Crystal record: MgScS2I (I-4m2)

This crystal was built from MgScSe2I (I-4m2; itself a randomly generated crystal) by replacing Se by S.

Method
We optimised the atoms and lattice with plane-wave PBEsol in GPAW, keeping the symmetry. We then ran G0W0@PBE (VASP) on the result. For comparison we relaxed it with the machine-learned potential PET-MAD-S 1.6.

Computing times, on virtual CPUs of a shared server
Method | k-points | One run
PBEsol (GPAW) | 7×7×7 | 4.3 min on 2 CPUs
LAK (VASP) | 7×7×7 | not given
r2SCANh (VASP) | 4×4×4 | not given
G0W0@PBE (VASP) | 3×3×3 | not given
PET-MAD-S 1.6 | n/a | under 1 s on 1 CPU
One run is the wall time to compute the 5-atom cell from scratch, at fixed geometry with those k-points, plus any analysis of its bands, orbitals and charges, which differs between methods.

The G0W0@PBE gap is rough, as its k-mesh is coarse. Spin-orbit coupling is left out of the properties listed below, though the crystal holds I. The formation energy's elemental references include the I2 molecule and the S8 molecule.

Properties
Property | Method and value
Band gap (eV) | PBEsol gives 2.03, G0W0@PBE gives 3.79
Formation energy (eV/atom) | PBEsol gives −1.411, PET-MAD-S 1.6 gives −1.599
Volume per atom (Å³) | PBEsol gives 26.24, PET-MAD-S 1.6 gives 26.82
Bulk modulus (GPa) | PET-MAD-S 1.6 gives 52
Shear modulus (GPa) | PET-MAD-S 1.6 gives 17
Highest TO phonon at Γ (cm⁻¹) | PBEsol gives 377, PET-MAD-S 1.6 gives 360

In PBEsol the gap is indirect; the valence edge is mainly S p and I p; the conduction edge is mainly Sc d.

Stability
At 0 K, PBEsol finds no imaginary vibration at the zone centre.

Structure
The crystal is tetragonal (I-4m2). Its primitive cell in extended XYZ format, in Å:
5
Lattice="0 4.2318 0 4.2318 0 0 2.1159 -2.1159 -7.3269" pbc="T T T"
Mg 4.232 2.116 -3.663
Sc 2.116 2.116 0
S 4.232 2.116 -1.228
S 4.232 2.116 -6.099
I 2.116 0 -3.663

Mg has 4 I at 2.99 and 2 S at 2.44 Å; Sc has 4 S at 2.45 Å.